Relaxed surfaces of Nb14S5 (Pnma)

Miller indices refer to the conventional cell with roughly a = 18.5 Å, b = 3.4 Å, c = 19.8 Å. A slab's termination, or an adsorbate's site, needn't be the most stable one. Unless it was free, the lattice is the bulk crystal's, which may come from another functional.

A (100) slab with O added as an adsorbate (Nb112OS40), relaxed in r2SCAN with the first 76 atoms held:
153
Lattice="6.7794 0 0 0 19.852 0 0 0 35.1809" pbc="T T F"
S 2.542 1.786 6.322
S 5.932 1.786 6.322
Nb 0.847 3.808 6.547
Nb 4.237 3.808 6.547
Nb 2.542 5.967 7.114
Nb 5.932 5.967 7.114
Nb 0.847 8.163 7.877
Nb 4.237 8.163 7.877
Nb 0.847 0.875 8.023
Nb 4.237 0.875 8.023
S 0.847 18.073 8.36
S 4.237 18.073 8.36
Nb 2.542 3.056 8.638
Nb 5.932 3.056 8.638
Nb 2.542 10.194 9.031
Nb 5.932 10.194 9.031
S 0.847 14.725 9.225
S 4.237 14.725 9.225
Nb 0.847 5.12 9.296
Nb 4.237 5.12 9.296
Nb 2.542 16.568 9.47
Nb 5.932 16.568 9.47
S 2.542 0.656 9.897
S 5.932 0.656 9.897
Nb 2.542 7.189 9.973
Nb 5.932 7.189 9.973
Nb 0.847 12.133 10.287
Nb 4.237 12.133 10.287
Nb 0.847 18.787 10.741
Nb 4.237 18.787 10.741
Nb 0.847 2.271 10.822
Nb 4.237 2.271 10.822
Nb 0.847 9.028 11.094
Nb 4.237 9.028 11.094
S 0.847 6.362 11.619
S 4.237 6.362 11.619
Nb 2.542 4.457 11.714
Nb 5.932 4.457 11.714
Nb 0.847 15.406 11.675
Nb 4.237 15.406 11.675
S 2.542 13.437 11.769
S 5.932 13.437 11.769
Nb 2.542 10.786 12.265
Nb 5.932 10.786 12.265
Nb 2.542 1.004 12.644
Nb 5.932 1.004 12.644
Nb 2.542 17.553 12.613
Nb 5.932 17.553 12.613
Nb 2.542 7.493 13.124
Nb 5.932 7.493 13.124
Nb 0.847 12.619 13.474
Nb 4.237 12.619 13.474
S 0.847 19.16 13.493
S 4.237 19.16 13.493
Nb 0.847 3.301 13.98
Nb 4.237 3.301 13.98
S 2.542 5.167 14.091
S 5.932 5.167 14.091
Nb 2.542 14.716 14.167
Nb 5.932 14.716 14.167
Nb 0.847 9.548 14.284
Nb 4.237 9.548 14.284
Nb 0.847 16.825 14.797
Nb 4.237 16.825 14.797
S 2.542 1.754 15.04
S 5.932 1.754 15.04
Nb 2.542 19.162 15.431
Nb 5.932 19.162 15.431
Nb 0.847 6.38 15.54
Nb 4.237 6.38 15.54
S 2.542 8.321 15.647
S 5.932 8.321 15.647
Nb 2.542 11.546 15.691
Nb 5.932 11.546 15.691
Nb 2.542 4.013 16.359
Nb 5.932 4.013 16.359
Nb 0.847 13.938 16.328
Nb 4.237 13.94 16.327
Nb 0.847 1.623 16.988
Nb 4.237 1.624 16.988
S 0.847 18.232 17.034
S 4.237 18.237 17.033
Nb 2.544 16.292 17.146
Nb 5.93 16.292 17.146
Nb 4.237 9.237 17.25
Nb 0.847 9.236 17.251
S 0.847 11.681 17.642
S 4.237 11.684 17.635
Nb 2.543 6.902 17.882
Nb 5.932 6.902 17.882
Nb 2.542 19.473 18.386
Nb 5.932 19.473 18.386
Nb 0.847 4.796 18.508
Nb 4.237 4.796 18.51
S 0.847 15.086 18.607
S 4.237 15.085 18.607
Nb 2.543 13.226 18.709
Nb 5.931 13.226 18.709
Nb 2.543 2.696 19.199
Nb 5.931 2.696 19.199
S 2.542 9.239 19.189
S 5.932 9.239 19.189
Nb 0.847 17.421 19.556
Nb 4.237 17.416 19.558
Nb 0.847 10.934 20.039
Nb 4.237 10.936 20.036
Nb 0.847 7.631 20.064
Nb 4.237 7.628 20.062
Nb 0.847 0.866 20.402
Nb 4.237 0.866 20.408
S 0.847 3.522 20.893
S 4.237 3.519 20.899
Nb 2.542 5.484 21.002
Nb 5.932 5.484 21.002
Nb 0.847 14.398 21.002
Nb 4.237 14.399 20.991
S 2.541 16.293 21.078
S 5.933 16.293 21.078
Nb 2.544 18.965 21.568
Nb 5.931 18.965 21.568
Nb 2.534 8.855 21.937
Nb 5.94 8.855 21.937
Nb 2.536 12.209 21.864
Nb 5.938 12.209 21.864
Nb 2.532 2.218 22.384
Nb 5.943 2.218 22.384
S 4.237 10.571 22.705
Nb 4.237 17.136 22.708
Nb 0.847 17.151 22.715
S 0.847 10.593 22.808
Nb 0.847 6.644 23.213
Nb 4.237 6.633 23.197
Nb 2.536 15.07 23.439
Nb 5.939 15.07 23.439
S 2.541 4.796 23.452
S 5.934 4.796 23.452
Nb 0.847 0.332 23.639
Nb 4.237 0.279 23.644
Nb 4.237 12.979 24.029
Nb 0.847 12.96 24.08
S 2.557 8.14 24.316
S 5.917 8.14 24.316
Nb 2.645 10.801 24.654
Nb 5.829 10.801 24.654
Nb 2.564 18.208 24.775
Nb 5.91 18.208 24.775
Nb 4.237 15.874 25.542
Nb 0.847 16.053 25.546
Nb 2.485 13.718 26.227
Nb 5.99 13.719 26.227
S 0.847 11.426 26.298
S 4.237 11.837 26.403
O 0.848 14.587 27.037

A (100) slab with O added as an adsorbate (Nb112OS40), relaxed in r2SCAN with the first 76 atoms held:
153
Lattice="6.7794 0 0 0 19.852 0 0 0 35.1809" pbc="T T F"
S 2.542 1.786 6.322
S 5.932 1.786 6.322
Nb 0.847 3.808 6.547
Nb 4.237 3.808 6.547
Nb 2.542 5.967 7.114
Nb 5.932 5.967 7.114
Nb 0.847 8.163 7.877
Nb 4.237 8.163 7.877
Nb 0.847 0.875 8.023
Nb 4.237 0.875 8.023
S 0.847 18.073 8.36
S 4.237 18.073 8.36
Nb 2.542 3.056 8.638
Nb 5.932 3.056 8.638
Nb 2.542 10.194 9.031
Nb 5.932 10.194 9.031
S 0.847 14.725 9.225
S 4.237 14.725 9.225
Nb 0.847 5.12 9.296
Nb 4.237 5.12 9.296
Nb 2.542 16.568 9.47
Nb 5.932 16.568 9.47
S 2.542 0.656 9.897
S 5.932 0.656 9.897
Nb 2.542 7.189 9.973
Nb 5.932 7.189 9.973
Nb 0.847 12.133 10.287
Nb 4.237 12.133 10.287
Nb 0.847 18.787 10.741
Nb 4.237 18.787 10.741
Nb 0.847 2.271 10.822
Nb 4.237 2.271 10.822
Nb 0.847 9.028 11.094
Nb 4.237 9.028 11.094
S 0.847 6.362 11.619
S 4.237 6.362 11.619
Nb 2.542 4.457 11.714
Nb 5.932 4.457 11.714
Nb 0.847 15.406 11.675
Nb 4.237 15.406 11.675
S 2.542 13.437 11.769
S 5.932 13.437 11.769
Nb 2.542 10.786 12.265
Nb 5.932 10.786 12.265
Nb 2.542 1.004 12.644
Nb 5.932 1.004 12.644
Nb 2.542 17.553 12.613
Nb 5.932 17.553 12.613
Nb 2.542 7.493 13.124
Nb 5.932 7.493 13.124
Nb 0.847 12.619 13.474
Nb 4.237 12.619 13.474
S 0.847 19.16 13.493
S 4.237 19.16 13.493
Nb 0.847 3.301 13.98
Nb 4.237 3.301 13.98
S 2.542 5.167 14.091
S 5.932 5.167 14.091
Nb 2.542 14.716 14.167
Nb 5.932 14.716 14.167
Nb 0.847 9.548 14.284
Nb 4.237 9.548 14.284
Nb 0.847 16.825 14.797
Nb 4.237 16.825 14.797
S 2.542 1.754 15.04
S 5.932 1.754 15.04
Nb 2.542 19.162 15.431
Nb 5.932 19.162 15.431
Nb 0.847 6.38 15.54
Nb 4.237 6.38 15.54
S 2.542 8.321 15.647
S 5.932 8.321 15.647
Nb 2.542 11.546 15.691
Nb 5.932 11.546 15.691
Nb 2.542 4.013 16.359
Nb 5.932 4.013 16.359
Nb 0.848 13.939 16.327
Nb 4.236 13.939 16.327
Nb 0.847 1.618 16.987
Nb 4.237 1.618 16.987
S 0.846 18.236 17.034
S 4.238 18.236 17.034
Nb 2.542 16.3 17.145
Nb 5.932 16.295 17.155
Nb 0.849 9.236 17.251
Nb 4.235 9.236 17.251
S 0.847 11.683 17.642
S 4.238 11.683 17.642
Nb 2.542 6.9 17.881
Nb 5.932 6.9 17.88
Nb 2.542 19.467 18.393
Nb 5.932 19.468 18.393
Nb 0.847 4.791 18.507
Nb 4.238 4.791 18.507
S 0.849 15.087 18.605
S 4.235 15.087 18.605
Nb 2.542 13.218 18.712
Nb 5.932 13.228 18.709
Nb 2.542 2.691 19.195
Nb 5.932 2.689 19.198
S 2.542 9.234 19.191
S 5.932 9.236 19.188
Nb 0.848 17.415 19.562
Nb 4.237 17.415 19.562
Nb 0.848 10.927 20.038
Nb 4.237 10.927 20.038
Nb 0.846 7.624 20.06
Nb 4.238 7.624 20.06
Nb 0.848 0.862 20.405
Nb 4.237 0.862 20.405
S 0.849 3.515 20.892
S 4.235 3.515 20.892
Nb 2.542 5.476 20.999
Nb 5.932 5.48 21
Nb 0.843 14.391 20.991
Nb 4.242 14.391 20.991
S 2.542 16.289 21.092
S 5.932 16.295 21.089
Nb 2.542 18.96 21.577
Nb 5.932 18.963 21.584
Nb 2.542 8.845 21.934
Nb 5.932 8.846 21.938
Nb 2.542 12.204 21.863
Nb 5.932 12.204 21.857
Nb 2.542 2.227 22.376
Nb 5.932 2.224 22.365
Nb 0.837 17.136 22.734
Nb 4.248 17.136 22.734
S 0.847 10.575 22.763
S 4.238 10.575 22.763
Nb 0.844 6.623 23.197
Nb 4.24 6.623 23.197
S 2.542 4.784 23.449
S 5.932 4.778 23.447
Nb 5.932 15.04 23.41
Nb 2.542 15.053 23.422
Nb 0.847 0.303 23.645
Nb 4.237 0.303 23.645
Nb 0.845 12.958 24.047
Nb 4.24 12.958 24.047
S 2.542 8.122 24.31
S 5.932 8.122 24.315
Nb 2.542 10.761 24.63
Nb 5.932 10.764 24.624
Nb 2.542 18.222 24.728
Nb 5.932 18.221 24.81
Nb 0.925 15.901 25.627
Nb 4.159 15.901 25.627
Nb 5.932 13.652 26.058
Nb 2.542 13.571 26.22
S 0.855 11.64 26.357
S 4.229 11.64 26.357
O 2.542 15.51 26.839
